Crystal record: CsAu2F3 (Immm)

This crystal was built from RbAg2Cl3 (Immm; itself a constructed crystal) by replacing Rb by Cs, then replacing Cl by F, then replacing Ag by Au.

Method
Our DFT code relaxed the cell in r2SCAN, with our DFT code's soft PAW datasets, plane waves to 500 eV, Gaussian smearing of 0.1 eV. A copy was also relaxed with the hybrid HSE06 (our DFT code) and PBEsol (our DFT code).

Computing times, on virtual CPUs of a shared AMD EPYC server
Method | k-points | One run
r2SCAN (our DFT code) | 9×9×9 | 92 s on 1 CPU
PBEsol (our DFT code) | 9×9×9 | 58 s on 1 CPU
r2SCAN+SOC (our DFT code) | 9×9×9 | 87 s on 2 CPUs
HSE06 (our DFT code) | 9×9×9 | 39 s on 12 CPUs
One run is the wall time to compute the 6-atom cell from scratch, at fixed geometry with those k-points, plus any analysis of its bands, orbitals and charges, which differs between methods.

The cell's proportions changed by 39% as it relaxed. A machine-learned potential finds that this structure, once disturbed, distorts and gains at least 195 meV per atom. The density of states is a broadened average over interpolated bands, and can be 20% or more from the value at the Fermi level itself.

Structure
The crystal is orthorhombic (Immm). Its primitive cell in fractional coordinates:
a, b, c = 4.07, 4.136, 8.04 Å; α, β, γ = 104.91°, 104.66°, 90°
F 0.5 0.5 0
F 0.3343 0.8343 0.6686
F 0.6657 0.1657 0.3314
Cs 0 0 0
Au 0.6783 0.6783 0.3567
Au 0.3217 0.3217 0.6433

Stability
At 0 K, r2SCAN finds it unstable, with imaginary vibration at the zone centre (down to 44i cm⁻¹).

Properties
Property | Method and value
Band gap (eV) | r2SCAN gives 0.10, HSE06 gives 1.55, PBEsol gives 0.00
Formation energy (eV/atom) | r2SCAN gives −1.234, HSE06 gives −1.151, PBEsol gives −1.006
Volume per atom (Å³) | r2SCAN gives 21.04, HSE06 gives 23.63, PBEsol gives 20.31
Density of states at E_F (states/eV per atom) | PBEsol gives 0.28
Highest phonon at Γ (cm⁻¹) | r2SCAN gives 506, HSE06 gives 528, PBEsol gives 497

LDA in the program VASP disagrees on the volume per atom, giving 18.52 Å³. Local-orbital WC in the program SIESTA has no result, as it relaxes the crystal to another structure.